Relaxed structures from a DFT study of these cases:
- Cu in place of one Mo atom 1.1 Å below the Si-terminated tetragonal MoSi2(112) surface
- Cu in place of one Mo atom 3.1 Å below the Si-terminated tetragonal MoSi2(112) surface
- Cu in place of one Mo atom 5.0 Å below the Si-terminated tetragonal MoSi2(112) surface

They can include metastable forms, forms that only their symmetry keeps from distorting, and reference structures, such as a clean host or a free molecule. Many lattices were held, and may come from another functional. Learned potentials proposed many of the starting structures, and made any amorphous part.

A slab (1 Cu, 19 Mo and 48 Si atoms), relaxed in rev-vdW-DF2 with the first 20 atoms held:
68
Lattice="9.0932 0 0 -4.5466 9.0856 0 0 0 24" pbc="T T F"
Si 2.273 3.452 5.5
Si 6.82 3.452 5.5
Si -2.273 7.995 5.5
Si 2.273 7.995 5.5
Si 0 2.289 6.172
Si 4.546 2.289 6.172
Si 0 6.832 6.172
Si 4.546 6.832 6.172
Mo 2.273 1.168 6.82
Mo 6.82 1.168 6.82
Mo -2.273 5.711 6.82
Mo 2.273 5.711 6.82
Si 0 0.047 7.468
Si 4.546 0.047 7.468
Si 0 4.59 7.468
Si 4.546 4.59 7.468
Si 2.273 3.426 8.141
Si 6.82 3.426 8.141
Si -2.273 7.969 8.141
Si 2.273 7.969 8.141
Mo 0.001 2.295 8.803
Mo 4.546 2.295 8.803
Mo 0.001 6.837 8.8
Mo 4.546 6.837 8.8
Si 2.273 1.164 9.403
Si 6.819 1.16 9.4
Si -2.273 5.707 9.388
Si 2.273 5.709 9.403
Si -0.002 0.004 10.094
Si 4.549 0.005 10.095
Si 0.004 4.551 10.098
Si 4.543 4.551 10.098
Mo 2.273 3.429 10.766
Mo 6.821 3.423 10.755
Mo -2.274 7.957 10.77
Mo 2.273 7.968 10.755
Si 0 2.3 11.431
Si 4.546 2.3 11.432
Si -0.002 6.841 11.429
Si 4.547 6.84 11.428
Si -2.274 5.665 11.99
Si 2.274 1.145 12.07
Si 6.818 1.137 12.082
Si 2.272 5.692 12.09
Mo 0.007 0.006 12.714
Mo 4.54 0.003 12.713
Mo -0.005 4.563 12.728
Mo 4.549 4.565 12.724
Si 2.274 3.409 13.32
Si 6.817 3.396 13.307
Si 2.273 7.967 13.34
Si -2.275 7.997 13.352
Si -0.003 2.296 14.175
Si 4.552 2.304 14.184
Si 0.048 6.817 14.157
Si 4.501 6.815 14.157
Cu -2.271 5.701 14.439
Mo 2.272 1.107 14.614
Mo 6.82 1.134 14.645
Mo 2.275 5.65 14.657
Si -4.51 9.056 15.311
Si -0.039 9.065 15.316
Si 0.003 4.549 15.398
Si 4.549 4.539 15.403
Si 2.284 3.298 15.8
Si 6.829 3.444 15.887
Si 2.263 7.916 15.852
Si -2.271 7.871 15.998

A slab (1 Cu, 19 Mo and 48 Si atoms), relaxed in rev-vdW-DF2 with the first 20 atoms held:
68
Lattice="9.0932 0 0 -4.5466 9.0856 0 0 0 24" pbc="T T F"
Si 2.273 3.452 5.5
Si 6.82 3.452 5.5
Si -2.273 7.995 5.5
Si 2.273 7.995 5.5
Si 0 2.289 6.172
Si 4.546 2.289 6.172
Si 0 6.832 6.172
Si 4.546 6.832 6.172
Mo 2.273 1.168 6.82
Mo 6.82 1.168 6.82
Mo -2.273 5.711 6.82
Mo 2.273 5.711 6.82
Si 0 0.047 7.468
Si 4.546 0.047 7.468
Si 0 4.59 7.468
Si 4.546 4.59 7.468
Si 2.273 3.426 8.141
Si 6.82 3.426 8.141
Si -2.273 7.969 8.141
Si 2.273 7.969 8.141
Mo 0.003 2.295 8.804
Mo 4.544 2.293 8.801
Mo -0.002 6.838 8.798
Mo 4.548 6.838 8.801
Si 2.275 1.162 9.407
Si 6.817 1.158 9.396
Si -2.272 5.709 9.383
Si 2.272 5.708 9.401
Si 0.001 0.01 10.1
Si 4.548 0.006 10.107
Si 4.544 4.546 10.102
Si 0.003 4.553 10.093
Mo 6.809 3.422 10.746
Mo 2.272 7.963 10.747
Mo 2.283 3.433 10.764
Mo -2.272 7.963 10.785
Si 0.003 2.302 11.425
Si 4.539 2.294 11.431
Si -0.003 6.844 11.435
Si 4.549 6.847 11.404
Si -2.27 5.667 11.964
Si 2.272 1.145 12.094
Si 6.821 1.134 12.072
Si 2.263 5.687 12.078
Mo -0.003 0.014 12.714
Mo 4.547 0.012 12.734
Mo -0.013 4.553 12.704
Mo 4.572 4.576 12.775
Si 2.257 3.412 13.326
Si 6.816 3.383 13.284
Si 2.283 7.965 13.317
Si -2.279 8.005 13.447
Si 4.513 6.841 14.037
Si -0.014 2.293 14.139
Si 4.574 2.252 14.149
Si -0.001 6.824 14.17
Cu -2.223 5.622 14.375
Mo 6.835 1.131 14.634
Mo 2.254 1.187 14.643
Mo 2.264 5.663 14.614
Si 0.034 4.57 15.346
Si 0.074 0.022 15.37
Si -0.194 9.033 15.387
Si 4.652 4.666 15.488
Si 2.51 3.353 15.789
Si 6.993 3.352 15.845
Si 2.021 7.94 15.782
Si 4.146 6.851 16.512

A slab (1 Cu, 19 Mo and 48 Si atoms), relaxed in rev-vdW-DF2 with the first 20 atoms held:
68
Lattice="9.0932 0 0 -4.5466 9.0856 0 0 0 24" pbc="T T F"
Si 2.273 3.452 5.5
Si 6.82 3.452 5.5
Si -2.273 7.995 5.5
Si 2.273 7.995 5.5
Si 0 2.289 6.172
Si 4.546 2.289 6.172
Si 0 6.832 6.172
Si 4.546 6.832 6.172
Mo 2.273 1.168 6.82
Mo 6.82 1.168 6.82
Mo -2.273 5.711 6.82
Mo 2.273 5.711 6.82
Si 0 0.047 7.468
Si 4.546 0.047 7.468
Si 0 4.59 7.468
Si 4.546 4.59 7.468
Si 2.273 3.426 8.141
Si 6.82 3.426 8.141
Si -2.273 7.969 8.141
Si 2.273 7.969 8.141
Mo 0 2.293 8.809
Mo 4.547 2.296 8.803
Mo 0 6.839 8.824
Mo 4.547 6.833 8.8
Si 2.278 1.16 9.41
Si 6.816 1.161 9.409
Si -2.273 5.701 9.407
Si 2.274 5.701 9.406
Si 4.547 9.079 10.04
Si 4.547 0.014 10.107
Si 4.547 4.54 10.101
Si 0 4.55 10.107
Mo 2.273 3.414 10.765
Mo 6.82 3.413 10.765
Mo -2.282 7.967 10.762
Mo 2.282 7.967 10.762
Si 0 2.331 11.419
Si 4.546 2.313 11.443
Si 0 6.838 11.447
Si 4.547 6.815 11.389
Si 2.28 1.143 12.088
Si 6.815 1.142 12.087
Si -2.274 5.682 12.09
Si 2.273 5.683 12.09
Cu 0.007 0 12.491
Mo 4.547 0.021 12.716
Mo -0.001 4.537 12.715
Mo 4.546 4.59 12.72
Si 2.257 3.399 13.347
Si 6.835 3.4 13.35
Si -2.221 7.946 13.325
Si 2.224 7.948 13.323
Si 4.547 2.288 14.168
Si 0.001 6.856 14.232
Si -0.001 2.408 14.37
Si 4.546 6.726 14.397
Mo 2.292 1.124 14.641
Mo 6.799 1.126 14.637
Mo -2.265 5.667 14.636
Mo 2.263 5.666 14.634
Si 4.545 9.071 15.008
Si 4.549 0.037 15.336
Si 4.549 4.492 15.33
Si 0 4.599 15.346
Si -2.28 7.921 15.832
Si 2.296 7.921 15.829
Si 2.3 3.351 15.883
Si 6.799 3.35 15.891

A slab (1 Cu, 19 Mo and 48 Si atoms), relaxed in rev-vdW-DF2 with the first 20 atoms held:
68
Lattice="9.0932 0 0 -4.5466 9.0856 0 0 0 24" pbc="T T F"
Si 2.273 3.452 5.5
Si 6.82 3.452 5.5
Si -2.273 7.995 5.5
Si 2.273 7.995 5.5
Si 0 2.289 6.172
Si 4.546 2.289 6.172
Si 0 6.832 6.172
Si 4.546 6.832 6.172
Mo 2.273 1.168 6.82
Mo 6.82 1.168 6.82
Mo -2.273 5.711 6.82
Mo 2.273 5.711 6.82
Si 0 0.047 7.468
Si 4.546 0.047 7.468
Si 0 4.59 7.468
Si 4.546 4.59 7.468
Si 2.273 3.426 8.141
Si 6.82 3.426 8.141
Si -2.273 7.969 8.141
Si 2.273 7.969 8.141
Mo -0.005 2.285 8.811
Mo 4.552 2.285 8.812
Mo -0.002 6.837 8.794
Mo 4.547 6.837 8.795
Si 2.274 1.166 9.4
Si 6.82 1.208 9.383
Si -2.273 5.706 9.416
Si 2.273 5.691 9.373
Si 0.015 0.001 10.108
Si 4.533 0 10.108
Si 0.002 4.563 10.094
Si 4.544 4.562 10.093
Mo 2.273 3.442 10.742
Mo -2.275 7.968 10.748
Cu 2.273 7.958 10.715
Mo 6.818 3.415 10.752
Si 0.001 2.299 11.448
Si 4.547 2.299 11.448
Si -0.011 6.863 11.441
Si 4.562 6.861 11.441
Si 2.272 1.142 12.067
Si 6.819 1.155 12.111
Si -2.274 5.683 12.089
Si 2.272 5.65 12.102
Mo 0.002 0.019 12.718
Mo 4.541 0.021 12.718
Mo 0.006 4.572 12.701
Mo 4.537 4.571 12.702
Si 2.274 3.402 13.318
Si 6.821 3.413 13.32
Si -2.274 7.936 13.328
Si 2.268 7.953 13.326
Si -0.013 2.297 14.213
Si 4.537 2.298 14.213
Si -0.012 6.844 14.241
Si 4.536 6.842 14.239
Mo 2.269 1.109 14.617
Mo 6.817 1.119 14.643
Mo -2.278 5.649 14.646
Mo 2.269 5.663 14.632
Si 4.518 0.01 15.328
Si 9.05 0.007 15.327
Si 4.499 4.549 15.316
Si -0.033 4.553 15.316
Si 2.111 3.332 15.813
Si 6.649 3.328 15.807
Si -2.428 7.877 15.83
Si 2.126 7.873 15.842
